Relaxed structures from a DFT study of Li on Ti's site in TiN (Fm-3m)

They can include metastable forms and reference structures, such as a clean host or a free molecule. Learned potentials proposed many of the starting structures, and made any amorphous part.

A periodic cell (LiN64Ti63), relaxed in PBEsol:
128
Lattice="0 8.4076 8.4076 8.4076 0 8.4076 8.4076 8.4076 0" pbc="T T T"
N 2.1 2.104 2.102
N 4.202 4.205 2.099
Ti 6.316 4.205 2.11
N 6.303 6.307 2.102
Ti 6.346 8.409 2.088
N 8.405 8.409 2.122
Ti 10.466 8.409 2.088
Ti 4.201 0.002 4.203
N 4.202 2.101 4.203
Ti 6.295 2.091 4.203
N 2.097 4.205 4.203
Ti 4.201 4.205 4.203
N 6.306 4.205 4.203
Ti 8.406 4.205 4.204
N 4.202 6.31 4.203
Ti 6.295 6.32 4.203
N 8.406 6.312 4.198
Ti 10.516 6.32 4.203
N 6.307 8.409 4.195
Ti 8.406 8.409 4.234
N 10.504 8.409 4.195
Ti 6.295 10.498 4.203
N 8.405 10.507 4.199
Ti 10.516 10.498 4.203
N 6.303 2.104 6.305
Ti 8.405 2.09 6.347
N 4.202 4.205 6.308
Ti 6.316 4.205 6.297
N 8.406 4.197 6.309
Ti 10.495 4.205 6.297
N 2.1 6.307 6.305
Ti 4.202 6.299 6.318
N 6.303 6.306 6.304
Ti 8.405 6.292 6.318
N 10.508 6.306 6.304
Ti 12.61 6.299 6.318
N 4.197 8.409 6.31
Ti 6.316 8.409 6.29
N 8.405 8.409 6.319
Ti 10.495 8.409 6.29
N 12.614 8.409 6.31
Ti 4.202 10.519 6.318
N 6.303 10.512 6.304
Ti 8.405 10.526 6.318
N 10.508 10.512 6.304
Ti 12.61 10.519 6.318
Ti 6.316 12.613 6.297
N 8.405 12.621 6.309
Ti 10.495 12.613 6.297
Ti 8.405 14.728 6.347
Li 8.405 0.001 8.407
N 8.405 2.124 8.407
Ti 4.201 4.205 8.407
N 6.308 4.201 8.407
Ti 8.406 4.236 8.407
N 10.503 4.201 8.407
Ti 12.609 4.205 8.407
Ti 2.087 6.349 8.407
N 4.193 6.311 8.407
Ti 6.289 6.32 8.407
N 8.405 6.321 8.407
Ti 10.522 6.32 8.407
N 12.618 6.311 8.407
Ti 14.725 6.349 8.407
N 2.12 8.409 8.407
Ti 4.232 8.409 8.407
N 6.317 8.409 8.407
Ti 8.406 8.409 8.407
N 10.494 8.409 8.407
Ti 12.578 8.409 8.407
N 14.69 8.409 8.407
Ti 2.087 10.469 8.407
N 4.193 10.507 8.407
Ti 6.289 10.498 8.407
N 8.405 10.497 8.407
Ti 10.522 10.499 8.407
N 12.618 10.507 8.407
Ti 14.725 10.469 8.407
N 6.308 12.618 8.407
Ti 8.406 12.582 8.407
N 10.503 12.618 8.407
N 8.405 14.694 8.407
Ti 8.405 2.09 10.467
Ti 6.316 4.205 10.517
N 8.405 4.197 10.505
Ti 10.495 4.205 10.517
Ti 4.202 6.299 10.496
N 6.303 6.306 10.51
Ti 8.405 6.292 10.497
N 10.508 6.306 10.51
Ti 12.61 6.299 10.496
N 4.197 8.409 10.505
Ti 6.316 8.409 10.524
N 8.405 8.409 10.495
Ti 10.495 8.409 10.524
N 12.614 8.409 10.505
Ti 4.202 10.519 10.496
N 6.303 10.512 10.51
Ti 8.405 10.526 10.497
N 10.508 10.512 10.51
Ti 12.61 10.519 10.496
N 14.711 10.511 10.509
N 8.405 12.621 10.505
Ti 10.495 12.613 10.517
N 12.609 12.613 10.506
Ti 8.405 14.728 10.467
N 10.508 14.715 10.509
Ti 8.406 4.205 12.611
Ti 6.295 6.32 12.611
N 8.405 6.312 12.616
Ti 10.516 6.32 12.611
N 6.307 8.409 12.619
Ti 8.406 8.409 12.58
N 10.504 8.409 12.619
Ti 12.608 8.409 12.611
N 8.405 10.507 12.616
Ti 10.516 10.498 12.611
N 12.609 10.508 12.611
N 10.505 12.613 12.611
Ti 12.609 12.613 12.611
N 14.714 12.613 12.611
N 12.609 14.718 12.611
Ti 6.346 8.409 14.726
N 8.405 8.409 14.693
Ti 10.466 8.409 14.726
N 10.508 10.511 14.713
N 12.609 12.613 14.716
N 14.711 14.715 14.713
